Relaxed structures from a DFT study of the ligand transfer F* + BCl3 → Cl* + BFCl2, which hands Cl to a top Al atom (originally bonded to 6 F; already with 2 Cl in place of as many F) on α-AlF3(01-12) at its sixfold site

They can include metastable forms and reference structures, such as a clean host or a free molecule. Learned potentials proposed many of the starting structures, and made any amorphous part.

A slab (Al48Cl2F142), relaxed in r2SCAN+rVV10 with the first 56 atoms held:
192
Lattice="13.872 0 0 0.5614 13.8607 0 0 0 27.5" pbc="T T F"
F 6.68 0.451 6
F 13.616 0.451 6.001
F 3.353 3.916 6
F 10.285 3.914 6.001
F 6.958 7.379 6.001
F 13.898 7.383 6
F 3.633 10.847 6
F 10.57 10.849 6
F 1.965 0.369 7.363
F 8.901 0.369 7.363
F 3.991 1.794 7.396
F 10.927 1.794 7.397
F 5.574 3.834 7.363
F 12.509 3.834 7.362
F 0.663 5.26 7.395
F 7.6 5.259 7.396
F 2.246 7.3 7.363
F 9.181 7.299 7.362
F 4.272 8.725 7.396
F 11.207 8.725 7.395
F 5.854 10.765 7.363
F 12.791 10.765 7.363
F 0.944 12.19 7.396
F 7.88 12.19 7.396
Al 0.153 0.141 7.579
Al 7.089 0.141 7.579
Al 3.762 3.606 7.579
Al 10.697 3.606 7.58
Al 0.434 7.072 7.579
Al 7.37 7.071 7.579
Al 4.042 10.536 7.579
Al 10.978 10.537 7.579
Al 3.605 0.18 7.966
Al 10.541 0.18 7.967
Al 0.277 3.646 7.966
Al 7.214 3.645 7.967
Al 3.886 7.111 7.966
Al 10.822 7.111 7.965
Al 0.559 10.576 7.966
Al 7.494 10.576 7.966
F 6.93 1.913 8.076
F 13.866 1.913 8.076
F 2.002 3.298 8.083
F 8.938 3.297 8.086
F 3.603 5.378 8.076
F 10.539 5.378 8.075
F 5.611 6.763 8.085
F 12.546 6.763 8.082
F 7.211 8.843 8.075
F 14.147 8.843 8.077
F 2.283 10.227 8.084
F 9.219 10.228 8.083
F 3.883 12.308 8.076
F 10.819 12.308 8.077
F 5.891 13.693 8.084
F 12.827 13.693 8.084
F 4.136 3.338 9.419
F 11.063 3.354 9.439
F 0.809 6.806 9.426
F 7.748 6.809 9.423
F 4.422 10.269 9.421
F 11.347 10.271 9.44
F 1.089 13.729 9.423
F 8.029 13.731 9.421
F 3.3 0.605 9.615
F 10.235 0.576 9.617
F 6.906 4.08 9.61
F 13.845 4.07 9.615
F 3.573 7.537 9.615
F 10.519 7.534 9.621
F 7.19 11.007 9.613
F 14.118 10.998 9.617
F 5.467 0.608 10.886
F 12.392 0.582 10.92
F 0.68 2.008 10.864
F 7.605 2.017 10.863
F 2.131 4.062 10.877
F 9.066 4.075 10.921
F 4.274 5.484 10.879
F 11.22 5.482 10.886
F 5.737 7.537 10.88
F 12.675 7.528 10.894
F 0.951 8.943 10.888
F 7.886 8.951 10.875
F 2.413 10.995 10.874
F 9.353 10.995 10.916
F 4.565 12.411 10.875
F 11.496 12.395 10.9
Al 0.285 0.274 11.136
Al 7.215 0.281 11.135
Al 3.878 3.742 11.134
Al 0.553 7.201 11.145
Al 7.49 7.21 11.141
Al 4.163 10.673 11.137
Al 10.822 3.745 11.186
Al 11.103 10.662 11.17
Al 3.755 0.279 11.348
Al 7.345 3.75 11.337
Al 0.701 10.672 11.35
Al 7.629 10.679 11.344
Al 10.674 0.262 11.353
Al 0.419 3.737 11.353
Al 4.025 7.212 11.351
Al 10.962 7.198 11.368
F 3.492 2.039 11.616
F 10.401 2.023 11.568
F 5.59 3.417 11.584
F 12.548 3.395 11.599
F 7.089 5.515 11.606
F 14.041 5.501 11.618
F 2.272 6.885 11.613
F 9.205 6.889 11.615
F 3.772 8.977 11.614
F 10.716 8.967 11.643
F 12.823 10.345 11.621
F 5.877 10.351 11.603
F 7.376 12.444 11.611
F 14.33 12.437 11.62
F 2.565 13.806 11.608
F 9.486 13.801 11.608
F 6.963 0.746 12.886
F 13.879 0.756 12.868
F 3.587 4.206 12.873
F 10.593 4.234 12.915
F 7.193 7.684 12.877
F 14.119 7.664 12.883
F 3.861 11.14 12.876
F 10.821 11.125 12.941
F 7.665 3.452 13.044
F 0.828 3.456 13.068
F 4.418 6.946 13.07
F 11.342 6.925 13.094
F 1.106 10.407 13.068
F 7.996 10.407 13.059
F 11.558 13.741 13.097
F 4.74 13.856 13.058
F 11.252 2.112 13.885
F 2.182 0.634 14.37
F 4.309 2.141 14.387
F 0.97 5.596 14.392
F 7.847 5.607 14.364
F 2.402 7.574 14.418
F 4.553 9.08 14.42
F 6.014 11.045 14.427
F 12.949 11.039 14.365
F 1.242 12.551 14.424
F 8.228 12.554 14.386
Al 0.453 0.432 14.502
Al 7.344 0.419 14.538
Al 3.994 3.879 14.521
F 12.712 4.034 14.461
F 5.724 4.119 14.458
Al 0.663 7.33 14.529
Al 7.591 7.34 14.527
F 9.339 7.528 14.476
F 11.537 9.009 14.489
Al 4.268 10.814 14.526
F 9.112 0.71 14.593
Al 10.969 3.754 14.618
Al 11.224 10.721 14.587
Al 10.932 0.623 14.813
Al 3.93 0.397 14.895
F 9.245 3.511 14.902
Al 0.588 3.861 14.929
Al 7.49 3.866 14.879
Al 4.163 7.327 14.914
Al 0.837 10.788 14.898
Al 7.78 10.786 14.885
F 12.662 0.157 15.018
Al 11.109 7.234 14.953
F 9.55 10.378 15.013
F 5.719 0.055 15.09
F 7.154 2.058 15.131
F 2.386 3.533 15.095
F 3.844 5.53 15.118
F 5.961 7.018 15.103
F 12.924 6.967 15.117
F 0.52 8.987 15.119
F 7.442 8.99 15.122
F 2.638 10.493 15.101
F 4.147 12.462 15.129
F 0.335 2.047 15.162
F 10.82 5.444 15.17
Cl 11.072 12.498 15.987
F 3.626 0.827 16.471
Cl 11.073 2.141 16.531
F 0.348 4.302 16.512
F 7.292 4.278 16.477
F 3.876 7.748 16.496
F 10.837 7.67 16.533
F 0.512 11.21 16.472
F 7.55 11.245 16.466

A slab (Al48BCl5F142), relaxed in r2SCAN+rVV10 with the first 56 atoms held:
196
Lattice="13.872 0 0 0.5614 13.8607 0 0 0 27.5" pbc="T T F"
F 6.68 0.451 6
F 13.616 0.451 6.001
F 3.353 3.916 6
F 10.285 3.914 6.001
F 6.958 7.379 6.001
F 13.898 7.383 6
F 3.633 10.847 6
F 10.57 10.849 6
F 1.965 0.369 7.363
F 8.901 0.369 7.363
F 3.991 1.794 7.396
F 10.927 1.794 7.397
F 5.574 3.834 7.363
F 12.509 3.834 7.362
F 0.663 5.26 7.395
F 7.6 5.259 7.396
F 2.246 7.3 7.363
F 9.181 7.299 7.362
F 4.272 8.725 7.396
F 11.207 8.725 7.395
F 5.854 10.765 7.363
F 12.791 10.765 7.363
F 0.944 12.19 7.396
F 7.88 12.19 7.396
Al 0.153 0.141 7.579
Al 7.089 0.141 7.579
Al 3.762 3.606 7.579
Al 10.697 3.606 7.58
Al 0.434 7.072 7.579
Al 7.37 7.071 7.579
Al 4.042 10.536 7.579
Al 10.978 10.537 7.579
Al 3.605 0.18 7.966
Al 10.541 0.18 7.967
Al 0.277 3.646 7.966
Al 7.214 3.645 7.967
Al 3.886 7.111 7.966
Al 10.822 7.111 7.965
Al 0.559 10.576 7.966
Al 7.494 10.576 7.966
F 6.93 1.913 8.076
F 13.866 1.913 8.076
F 2.002 3.298 8.083
F 8.938 3.297 8.086
F 3.603 5.378 8.076
F 10.539 5.378 8.075
F 5.611 6.763 8.085
F 12.546 6.763 8.082
F 7.211 8.843 8.075
F 14.147 8.843 8.077
F 2.283 10.227 8.084
F 9.219 10.228 8.083
F 3.883 12.308 8.076
F 10.819 12.308 8.077
F 5.891 13.693 8.084
F 12.827 13.693 8.084
F 4.135 3.343 9.418
F 11.062 3.355 9.439
F 0.811 6.808 9.426
F 7.747 6.804 9.421
F 4.421 10.269 9.422
F 11.351 10.264 9.436
F 1.089 13.728 9.417
F 8.009 13.747 9.459
F 3.314 0.613 9.613
F 10.233 0.576 9.614
F 6.905 4.065 9.614
F 13.838 4.073 9.613
F 3.573 7.541 9.614
F 10.517 7.535 9.621
F 7.181 11.018 9.604
F 14.125 10.998 9.619
F 12.39 0.583 10.897
F 0.672 2.012 10.863
F 7.599 2.007 10.927
F 2.123 4.071 10.868
F 9.061 4.073 10.913
F 4.273 5.492 10.875
F 11.215 5.482 10.887
F 5.738 7.542 10.884
F 12.674 7.53 10.892
F 0.957 8.946 10.888
F 7.888 8.946 10.852
F 2.422 11.004 10.89
F 9.354 10.983 10.913
F 4.566 12.411 10.872
F 11.508 12.387 10.887
F 5.475 0.608 10.95
Al 0.277 0.276 11.129
Al 3.871 3.749 11.134
Al 0.554 7.203 11.144
Al 7.49 7.208 11.136
Al 4.168 10.675 11.139
Al 7.222 0.272 11.217
Al 10.814 3.742 11.187
Al 11.111 10.66 11.162
Al 3.748 0.287 11.341
Al 10.678 0.258 11.347
Al 7.341 3.747 11.344
Al 4.023 7.216 11.35
Al 7.627 10.672 11.309
Al 0.413 3.74 11.351
Al 10.963 7.196 11.365
Al 0.708 10.675 11.352
F 10.401 2.019 11.567
F 3.478 2.05 11.606
F 5.58 3.43 11.592
F 12.542 3.401 11.602
F 7.086 5.521 11.604
F 14.038 5.506 11.617
F 2.272 6.888 11.616
F 9.204 6.893 11.616
F 3.769 8.979 11.615
F 10.719 8.966 11.643
F 5.883 10.336 11.591
F 12.83 10.338 11.621
F 7.378 12.415 11.631
F 14.325 12.437 11.618
F 2.554 13.809 11.586
F 9.506 13.771 11.605
F 13.851 0.754 12.858
F 3.563 4.229 12.866
F 10.578 4.236 12.917
F 7.2 7.703 12.879
F 14.12 7.671 12.88
F 3.922 11.129 12.894
F 10.817 11.127 12.93
F 4.126 0 13.039
F 7.043 0.65 12.996
F 7.676 3.479 13.044
F 7.962 10.353 13.036
F 0.819 3.46 13.066
F 11.341 6.921 13.093
F 4.418 6.955 13.072
F 1.138 10.415 13.067
F 11.587 13.737 13.084
F 11.25 2.118 13.884
F 2.148 0.679 14.308
F 12.975 11.04 14.309
F 4.289 2.167 14.369
F 5.711 4.155 14.417
F 0.97 5.604 14.382
F 7.859 5.613 14.354
F 2.405 7.584 14.432
F 4.569 9.094 14.409
F 8.188 12.46 14.422
F 1.247 12.563 14.444
Al 0.434 0.445 14.494
Al 3.984 3.899 14.511
F 12.7 4.046 14.456
Al 0.664 7.334 14.525
Al 7.6 7.331 14.522
F 9.342 7.545 14.474
F 11.56 9.007 14.462
F 9.135 0.68 14.563
Al 10.957 3.756 14.62
Al 11.261 10.716 14.563
Al 4.261 10.822 14.565
F 6.04 11.037 14.639
Al 7.346 0.376 14.757
Al 10.921 0.624 14.799
Al 7.823 10.74 14.795
Al 3.881 0.424 14.856
F 9.237 3.523 14.924
Al 0.578 3.869 14.925
Al 7.473 3.866 14.867
Al 11.119 7.235 14.946
Al 4.168 7.339 14.912
Al 0.841 10.793 14.893
F 5.624 0.038 14.999
F 12.652 0.161 15.019
F 9.564 10.346 14.974
F 7.117 2.098 15.092
F 2.377 3.556 15.096
F 3.843 5.549 15.128
F 5.973 7.037 15.1
F 12.927 6.966 15.116
F 0.516 8.991 15.108
F 2.635 10.478 15.125
F 4.075 12.483 15.074
F 0.316 2.059 15.162
F 10.812 5.453 15.175
F 7.464 8.999 15.158
Cl 11.118 12.444 15.976
F 3.54 0.851 16.427
Cl 11.066 2.126 16.531
F 0.338 4.325 16.504
F 7.253 4.313 16.456
F 10.837 7.703 16.518
F 3.902 7.782 16.492
F 0.482 11.197 16.464
F 7.804 11.141 16.56
Cl 8.189 13.832 17.069
B 7.455 12.092 17.675
Cl 5.676 12.16 17.787
Cl 8.373 11.617 19.11

A slab (Al48Cl3F141), relaxed in r2SCAN+rVV10 with the first 56 atoms held:
192
Lattice="13.872 0 0 0.5614 13.8607 0 0 0 27.5" pbc="T T F"
F 6.68 0.451 6
F 13.616 0.451 6.001
F 3.353 3.916 6
F 10.285 3.914 6.001
F 6.958 7.379 6.001
F 13.898 7.383 6
F 3.633 10.847 6
F 10.57 10.849 6
F 1.965 0.369 7.363
F 8.901 0.369 7.363
F 3.991 1.794 7.396
F 10.927 1.794 7.397
F 5.574 3.834 7.363
F 12.509 3.834 7.362
F 0.663 5.26 7.395
F 7.6 5.259 7.396
F 2.246 7.3 7.363
F 9.181 7.299 7.362
F 4.272 8.725 7.396
F 11.207 8.725 7.395
F 5.854 10.765 7.363
F 12.791 10.765 7.363
F 0.944 12.19 7.396
F 7.88 12.19 7.396
Al 0.153 0.141 7.579
Al 7.089 0.141 7.579
Al 3.762 3.606 7.579
Al 10.697 3.606 7.58
Al 0.434 7.072 7.579
Al 7.37 7.071 7.579
Al 4.042 10.536 7.579
Al 10.978 10.537 7.579
Al 3.605 0.18 7.966
Al 10.541 0.18 7.967
Al 0.277 3.646 7.966
Al 7.214 3.645 7.967
Al 3.886 7.111 7.966
Al 10.822 7.111 7.965
Al 0.559 10.576 7.966
Al 7.494 10.576 7.966
F 6.93 1.913 8.076
F 13.866 1.913 8.076
F 2.002 3.298 8.083
F 8.938 3.297 8.086
F 3.603 5.378 8.076
F 10.539 5.378 8.075
F 5.611 6.763 8.085
F 12.546 6.763 8.082
F 7.211 8.843 8.075
F 14.147 8.843 8.077
F 2.283 10.227 8.084
F 9.219 10.228 8.083
F 3.883 12.308 8.076
F 10.819 12.308 8.077
F 5.891 13.693 8.084
F 12.827 13.693 8.084
F 4.158 3.341 9.421
F 0.816 6.817 9.423
F 7.74 6.804 9.434
F 11.339 10.233 9.413
F 4.413 10.272 9.422
F 1.126 13.736 9.415
F 8.025 13.727 9.414
F 11.06 3.38 9.467
F 3.294 0.613 9.615
F 10.2 0.6 9.607
F 6.939 4.072 9.626
F 13.852 4.08 9.611
F 3.58 7.537 9.617
F 10.508 7.49 9.627
F 7.162 11.002 9.611
F 14.104 11.007 9.61
F 12.416 0.62 10.751
F 11.458 12.376 10.752
F 5.459 0.594 10.877
F 0.708 2.024 10.883
F 7.605 2.014 10.899
F 2.158 4.084 10.857
F 4.29 5.492 10.89
F 5.736 7.531 10.902
F 12.666 7.528 10.874
F 7.859 8.945 10.893
F 0.938 8.967 10.883
F 2.392 11.002 10.878
F 9.316 10.985 10.882
F 4.54 12.42 10.882
F 9.088 4.065 10.991
F 11.205 5.464 11.026
Al 0.25 0.298 11.127
Al 7.221 0.271 11.119
Al 3.898 3.749 11.132
Al 0.547 7.223 11.136
Al 4.139 10.68 11.13
Al 11.082 10.681 11.125
Al 10.846 3.702 11.244
Al 7.487 7.203 11.152
Al 10.718 0.239 11.337
Al 3.734 0.288 11.345
Al 0.443 3.757 11.335
Al 0.668 10.701 11.346
Al 7.608 10.676 11.337
Al 7.371 3.743 11.365
Al 4.018 7.22 11.356
Al 10.958 7.216 11.372
F 10.444 2.002 11.601
F 3.51 2.052 11.621
F 5.615 3.422 11.608
F 12.585 3.397 11.612
F 7.104 5.504 11.642
F 14.049 5.521 11.602
F 2.267 6.903 11.615
F 9.198 6.901 11.634
F 3.763 8.984 11.615
F 10.694 8.984 11.599
F 5.855 10.363 11.608
F 12.796 10.364 11.611
F 7.361 12.442 11.616
F 14.311 12.463 11.599
F 2.541 13.836 11.625
F 9.468 13.813 11.624
F 6.854 0.756 12.883
F 13.758 0.772 12.886
F 3.623 4.213 12.875
F 7.178 7.657 12.903
F 14.114 7.718 12.866
F 3.829 11.148 12.868
F 10.767 11.154 12.87
F 11.771 13.718 12.894
F 0.903 3.501 13.032
F 10.612 3.997 13.036
F 4.157 0.008 13.073
F 7.732 3.45 13.106
F 4.393 6.971 13.086
F 11.361 7.035 13.095
F 7.961 10.396 13.068
F 1.032 10.463 13.077
F 2.094 0.667 14.254
F 12.736 4.031 14.332
F 0.948 5.669 14.29
F 8.13 12.572 14.294
F 4.262 2.127 14.429
F 5.771 3.997 14.435
F 9.316 7.586 14.436
F 4.524 9.1 14.443
F 5.963 11.068 14.419
F 1.143 12.609 14.41
Al 7.048 0.304 14.509
Al 0.375 0.491 14.515
Al 4.019 3.884 14.522
Al 0.644 7.396 14.516
F 2.39 7.605 14.475
F 11.475 9.154 14.491
Al 4.212 10.827 14.518
Al 11.155 10.905 14.538
F 12.88 11.169 14.467
F 7.84 5.611 14.554
Al 7.587 7.36 14.554
F 11.082 1.896 14.715
Al 11.027 3.808 14.786
Al 0.607 3.948 14.847
Al 3.749 0.414 14.894
Al 7.551 3.835 14.909
Al 4.154 7.346 14.932
Al 11.105 7.358 14.928
Al 7.731 10.777 14.88
Al 0.78 10.853 14.912
F 9.51 10.492 15.039
F 7.619 1.761 15.116
F 0.347 2.156 15.089
F 2.401 3.604 15.082
F 9.288 3.602 15.112
F 3.926 5.532 15.119
F 10.843 5.564 15.073
F 5.954 7.056 15.111
F 12.914 7.06 15.122
F 0.485 9.053 15.098
F 2.586 10.519 15.078
F 4.06 12.477 15.111
F 5.534 0.099 15.227
F 7.428 9.012 15.166
Cl 10.726 12.932 15.522
F 12.905 0.274 15.64
Al 11.439 1.057 16.282
F 0.393 4.461 16.414
F 7.473 11.357 16.417
F 3.346 0.831 16.45
F 7.138 3.931 16.511
F 3.885 7.743 16.522
F 10.781 7.741 16.512
F 0.54 11.251 16.506
Cl 11.574 3.247 16.947
Cl 11.184 0.347 18.237

A slab (Al48Cl3F141), relaxed in r2SCAN+rVV10 with the first 56 atoms held:
192
Lattice="13.872 0 0 0.5614 13.8607 0 0 0 30" pbc="T T F"
F 6.68 0.451 6
F 13.616 0.451 6.001
F 3.353 3.916 6
F 10.285 3.914 6.001
F 6.958 7.379 6.001
F 13.898 7.383 6
F 3.633 10.847 6
F 10.57 10.849 6
F 1.965 0.369 7.363
F 8.901 0.369 7.363
F 3.991 1.794 7.396
F 10.927 1.794 7.397
F 5.574 3.834 7.363
F 12.509 3.834 7.362
F 0.663 5.26 7.395
F 7.6 5.259 7.396
F 2.246 7.3 7.363
F 9.181 7.299 7.362
F 4.272 8.725 7.396
F 11.207 8.725 7.395
F 5.854 10.765 7.363
F 12.791 10.765 7.363
F 0.944 12.19 7.396
F 7.88 12.19 7.396
Al 0.153 0.141 7.579
Al 7.089 0.141 7.579
Al 3.762 3.606 7.579
Al 10.697 3.606 7.58
Al 0.434 7.072 7.579
Al 7.37 7.071 7.579
Al 4.042 10.536 7.579
Al 10.978 10.537 7.579
Al 3.605 0.18 7.966
Al 10.541 0.18 7.967
Al 0.277 3.646 7.966
Al 7.214 3.645 7.967
Al 3.886 7.111 7.966
Al 10.822 7.111 7.965
Al 0.559 10.576 7.966
Al 7.494 10.576 7.966
F 6.93 1.913 8.076
F 13.866 1.913 8.076
F 2.002 3.298 8.083
F 8.938 3.297 8.086
F 3.603 5.378 8.076
F 10.539 5.378 8.075
F 5.611 6.763 8.085
F 12.546 6.763 8.082
F 7.211 8.843 8.075
F 14.147 8.843 8.077
F 2.283 10.227 8.084
F 9.219 10.228 8.083
F 3.883 12.308 8.076
F 10.819 12.308 8.077
F 5.891 13.693 8.084
F 12.827 13.693 8.084
F 4.141 3.343 9.425
F 11.071 3.337 9.434
F 0.809 6.807 9.423
F 7.744 6.803 9.423
F 4.418 10.279 9.423
F 11.345 10.252 9.427
F 1.1 13.744 9.434
F 8.006 13.746 9.436
F 3.329 0.6 9.628
F 10.225 0.634 9.594
F 6.909 4.064 9.618
F 13.833 4.066 9.613
F 3.574 7.535 9.616
F 10.512 7.504 9.622
F 7.184 11.009 9.611
F 14.117 11.007 9.613
F 11.482 12.383 10.828
F 12.405 0.596 10.866
F 0.674 2.016 10.895
F 7.605 2.013 10.901
F 9.071 4.05 10.901
F 2.13 4.071 10.863
F 4.273 5.488 10.892
F 11.208 5.458 10.923
F 5.734 7.534 10.885
F 12.666 7.514 10.888
F 7.879 8.944 10.867
F 0.945 8.951 10.873
F 2.411 11.006 10.871
F 9.345 10.983 10.896
F 4.569 12.423 10.902
F 5.475 0.615 10.983
Al 3.877 3.748 11.142
Al 0.55 7.212 11.14
Al 7.486 7.208 11.141
Al 4.158 10.681 11.142
Al 0.285 0.281 11.166
Al 7.225 0.273 11.172
Al 10.82 3.72 11.162
Al 11.094 10.647 11.157
Al 10.682 0.262 11.282
Al 0.419 3.751 11.345
Al 0.697 10.681 11.347
Al 7.624 10.673 11.34
Al 3.749 0.287 11.382
Al 7.348 3.747 11.355
Al 4.02 7.219 11.356
Al 10.956 7.188 11.369
F 10.44 2.01 11.624
F 3.485 2.05 11.62
F 5.593 3.423 11.609
F 12.541 3.404 11.61
F 7.095 5.51 11.607
F 14.034 5.512 11.606
F 2.266 6.893 11.614
F 9.2 6.876 11.615
F 10.71 8.945 11.612
F 3.764 8.983 11.613
F 5.87 10.349 11.596
F 12.817 10.35 11.605
F 7.381 12.438 11.623
F 14.324 12.446 11.616
F 2.561 13.817 11.626
F 9.507 13.784 11.552
F 7.099 0.725 12.949
F 13.885 0.758 12.929
F 10.517 4.124 12.92
F 3.564 4.204 12.881
F 7.192 7.676 12.879
F 14.111 7.688 12.874
F 10.784 11.024 12.922
F 3.856 11.149 12.88
F 7.979 10.384 13.047
F 4.108 0.03 13.117
F 0.828 3.5 13.052
F 7.732 3.488 13.068
F 11.326 6.906 13.097
F 4.406 6.956 13.076
F 1.107 10.409 13.057
Cl 11.762 13.573 13.383
F 12.941 10.993 14.34
F 5.709 4.116 14.395
F 12.653 4.127 14.352
F 0.958 5.633 14.357
F 7.858 5.619 14.401
F 2.398 7.588 14.429
F 11.53 9.007 14.45
F 4.539 9.092 14.428
F 6.006 11.051 14.407
F 8.23 12.532 14.367
F 1.119 12.57 14.399
F 4.25 2.151 14.463
Al 3.972 3.894 14.536
Al 0.655 7.361 14.523
Al 7.583 7.354 14.535
F 9.331 7.555 14.48
Al 4.261 10.826 14.532
Al 7.38 0.397 14.639
Al 0.368 0.451 14.612
F 2.116 0.605 14.577
Al 10.92 3.897 14.591
Al 11.214 10.72 14.599
F 11.221 2.17 14.754
Al 0.547 3.918 14.881
Al 7.465 3.881 14.905
Al 4.158 7.342 14.924
Al 0.813 10.807 14.893
Al 7.769 10.791 14.875
Al 3.913 0.397 14.975
Al 11.107 7.305 14.959
F 9.526 10.368 14.98
F 5.726 0.067 15.108
F 9.086 0.587 15.094
F 0.264 2.143 15.089
F 7.159 2.087 15.101
F 2.344 3.594 15.111
F 9.26 3.584 15.091
F 3.851 5.544 15.134
F 5.953 7.023 15.098
F 12.916 6.992 15.112
F 0.519 9.002 15.123
F 7.419 8.998 15.129
F 2.619 10.528 15.083
F 10.795 5.522 15.2
F 4.16 12.457 15.172
F 12.76 0.234 15.559
Al 10.911 0.563 15.611
Cl 11.179 12.18 16.291
F 0.212 4.372 16.445
F 7.162 4.301 16.484
F 10.836 7.74 16.539
F 3.874 7.762 16.505
F 0.517 11.214 16.474
F 7.527 11.26 16.452
F 3.709 0.803 16.57
Cl 10.7 1.417 17.524

A slab (Al48Cl3F141), relaxed in r2SCAN+rVV10 with the first 56 atoms held:
192
Lattice="13.872 0 0 0.5614 13.8607 0 0 0 30" pbc="T T F"
F 6.68 0.451 6
F 13.616 0.451 6.001
F 3.353 3.916 6
F 10.285 3.914 6.001
F 6.958 7.379 6.001
F 13.898 7.383 6
F 3.633 10.847 6
F 10.57 10.849 6
F 1.965 0.369 7.363
F 8.901 0.369 7.363
F 3.991 1.794 7.396
F 10.927 1.794 7.397
F 5.574 3.834 7.363
F 12.509 3.834 7.362
F 0.663 5.26 7.395
F 7.6 5.259 7.396
F 2.246 7.3 7.363
F 9.181 7.299 7.362
F 4.272 8.725 7.396
F 11.207 8.725 7.395
F 5.854 10.765 7.363
F 12.791 10.765 7.363
F 0.944 12.19 7.396
F 7.88 12.19 7.396
Al 0.153 0.141 7.579
Al 7.089 0.141 7.579
Al 3.762 3.606 7.579
Al 10.697 3.606 7.58
Al 0.434 7.072 7.579
Al 7.37 7.071 7.579
Al 4.042 10.536 7.579
Al 10.978 10.537 7.579
Al 3.605 0.18 7.966
Al 10.541 0.18 7.967
Al 0.277 3.646 7.966
Al 7.214 3.645 7.967
Al 3.886 7.111 7.966
Al 10.822 7.111 7.965
Al 0.559 10.576 7.966
Al 7.494 10.576 7.966
F 6.93 1.913 8.076
F 13.866 1.913 8.076
F 2.002 3.298 8.083
F 8.938 3.297 8.086
F 3.603 5.378 8.076
F 10.539 5.378 8.075
F 5.611 6.763 8.085
F 12.546 6.763 8.082
F 7.211 8.843 8.075
F 14.147 8.843 8.077
F 2.283 10.227 8.084
F 9.219 10.228 8.083
F 3.883 12.308 8.076
F 10.819 12.308 8.077
F 5.891 13.693 8.084
F 12.827 13.693 8.084
F 4.141 3.342 9.421
F 11.064 3.353 9.439
F 0.803 6.81 9.422
F 7.743 6.806 9.426
F 4.416 10.273 9.424
F 11.343 10.262 9.434
F 1.112 13.737 9.419
F 8.03 13.74 9.437
F 3.329 0.603 9.621
F 10.211 0.622 9.596
F 6.913 4.062 9.619
F 13.825 4.072 9.608
F 3.569 7.533 9.616
F 10.51 7.506 9.626
F 7.187 11.002 9.616
F 14.11 10.999 9.614
F 12.427 0.61 10.826
F 11.481 12.402 10.842
F 5.476 0.602 10.93
F 0.687 2.02 10.873
F 7.612 2.011 10.9
F 2.127 4.073 10.851
F 9.067 4.06 10.921
F 4.267 5.483 10.893
F 5.727 7.529 10.881
F 12.654 7.522 10.89
F 7.879 8.945 10.879
F 0.927 8.951 10.881
F 2.404 10.99 10.884
F 9.344 10.993 10.899
F 4.582 12.41 10.892
F 11.196 5.465 10.967
Al 0.308 0.281 11.147
Al 3.871 3.741 11.139
Al 0.539 7.212 11.139
Al 7.476 7.208 11.143
Al 4.158 10.676 11.142
Al 7.229 0.272 11.165
Al 10.816 3.725 11.175
Al 11.087 10.667 11.162
Al 10.7 0.278 11.281
Al 0.416 3.751 11.332
Al 3.762 0.277 11.372
Al 7.343 3.744 11.36
Al 4.012 7.212 11.355
Al 10.945 7.207 11.377
Al 0.685 10.682 11.351
Al 7.626 10.671 11.355
F 3.488 2.041 11.615
F 10.435 2.015 11.597
F 5.588 3.419 11.603
F 12.539 3.403 11.604
F 7.09 5.509 11.612
F 14.025 5.513 11.596
F 2.256 6.895 11.611
F 9.19 6.89 11.623
F 3.767 8.977 11.615
F 10.7 8.97 11.628
F 5.874 10.344 11.607
F 12.8 10.367 11.619
F 7.393 12.436 11.624
F 14.325 12.448 11.6
F 2.582 13.787 11.583
F 9.521 13.809 11.62
F 0.138 0.746 12.908
F 6.962 0.723 12.913
F 3.544 4.191 12.876
F 7.167 7.679 12.879
F 14.095 7.673 12.874
F 3.848 11.146 12.874
F 10.781 11.119 12.928
F 0.82 3.519 13.037
F 10.505 4.05 12.956
F 4.105 0.021 13.11
F 7.707 3.468 13.076
F 4.394 6.942 13.075
F 11.31 6.94 13.105
F 1.028 10.39 13.072
F 8.01 10.396 13.068
Cl 12.02 13.74 13.356
F 12.609 4.051 14.346
F 5.675 4.096 14.376
F 0.898 5.618 14.394
F 7.813 5.613 14.387
F 2.373 7.561 14.415
F 4.537 9.073 14.421
F 5.995 11.036 14.37
F 1.122 12.517 14.351
F 8.167 12.534 14.426
F 4.22 2.138 14.476
Al 3.938 3.878 14.534
Al 7.553 7.346 14.534
Al 0.628 7.351 14.525
F 9.301 7.541 14.479
F 11.447 9.071 14.456
Al 4.256 10.808 14.522
F 12.89 11.027 14.537
Al 0.39 0.399 14.616
Al 7.307 0.41 14.585
F 2.123 0.57 14.592
F 9.059 0.635 14.564
Al 10.881 3.859 14.645
Al 11.149 10.809 14.606
Al 0.507 3.883 14.867
Al 7.418 3.879 14.909
Al 4.134 7.328 14.921
Al 0.814 10.781 14.921
Al 7.734 10.789 14.909
Al 3.894 0.379 14.993
F 0.224 2.108 14.996
Al 11.076 7.328 14.954
F 2.618 10.486 15.046
F 5.685 0.066 15.121
F 7.136 2.073 15.13
F 11.121 2.161 15.088
F 2.308 3.58 15.104
F 9.202 3.616 15.115
F 3.827 5.528 15.132
F 5.928 7.019 15.11
F 12.878 7.022 15.11
F 0.502 8.987 15.129
F 7.41 8.992 15.126
F 9.508 10.433 15.1
F 10.795 5.518 15.19
F 4.153 12.432 15.178
Al 10.605 0.382 15.524
F 10.959 12.361 15.461
Cl 12.799 0.037 16.287
F 14.032 4.279 16.444
F 7.087 4.314 16.478
F 10.803 7.742 16.538
F 3.83 7.752 16.497
F 0.641 11.147 16.529
F 7.412 11.216 16.481
F 3.68 0.789 16.587
Cl 9.66 0.712 17.384
